Relaxed surfaces of LaAs (Fm-3m)

Miller indices refer to the conventional cell with roughly a = 6.2 Å. A slab's termination, or an adsorbate's site, needn't be the most stable one. Unless it was free, the lattice is the bulk crystal's, which may come from another functional.

A (100) slab (3 As and 3 La atoms), relaxed in RPBE:
6
Lattice="4.4179 0 0 0 4.4179 0 0 0 21.8879" pbc="T T F"
As 2.209 2.209 7.836
La 0 0 7.919
As 0 0 10.944
La 2.209 2.209 10.944
La 0 0 13.969
As 2.209 2.209 14.052

A (100) slab with N added as an adsorbate (6 As, 6 La and 1 N atoms), relaxed in RPBE with the first 8 atoms held:
13
Lattice="4.4179 4.4179 0 -4.4179 4.4179 0 0 0 21.8879" pbc="T T F"
As -2.209 2.209 6.586
As 2.209 2.209 6.586
La 0 0 6.669
La 0 4.418 6.669
As 0 0 9.694
La -2.209 2.209 9.694
La 2.209 2.209 9.694
As 0 4.418 9.694
As -2.001 2.209 12.724
As 1.981 2.209 12.885
La -0.06 4.606 12.851
La -0.06 8.648 12.851
N -0.761 6.627 13.717

A (100) slab with N added as an adsorbate (6 As, 6 La and 1 N atoms), relaxed in RPBE with the first 8 atoms held:
13
Lattice="4.4179 4.4179 0 -4.4179 4.4179 0 0 0 21.8879" pbc="T T F"
As -2.209 2.209 6.586
As 2.209 2.209 6.586
La 0 0 6.669
La 0 4.418 6.669
As 0 0 9.694
La -2.209 2.209 9.694
La 2.209 2.209 9.694
As 0 4.418 9.694
N -2.209 5.946 12.025
La 0.221 0.377 12.724
La -0.221 4.795 12.724
As -2.209 2.356 12.753
As 2.209 2.618 13.615
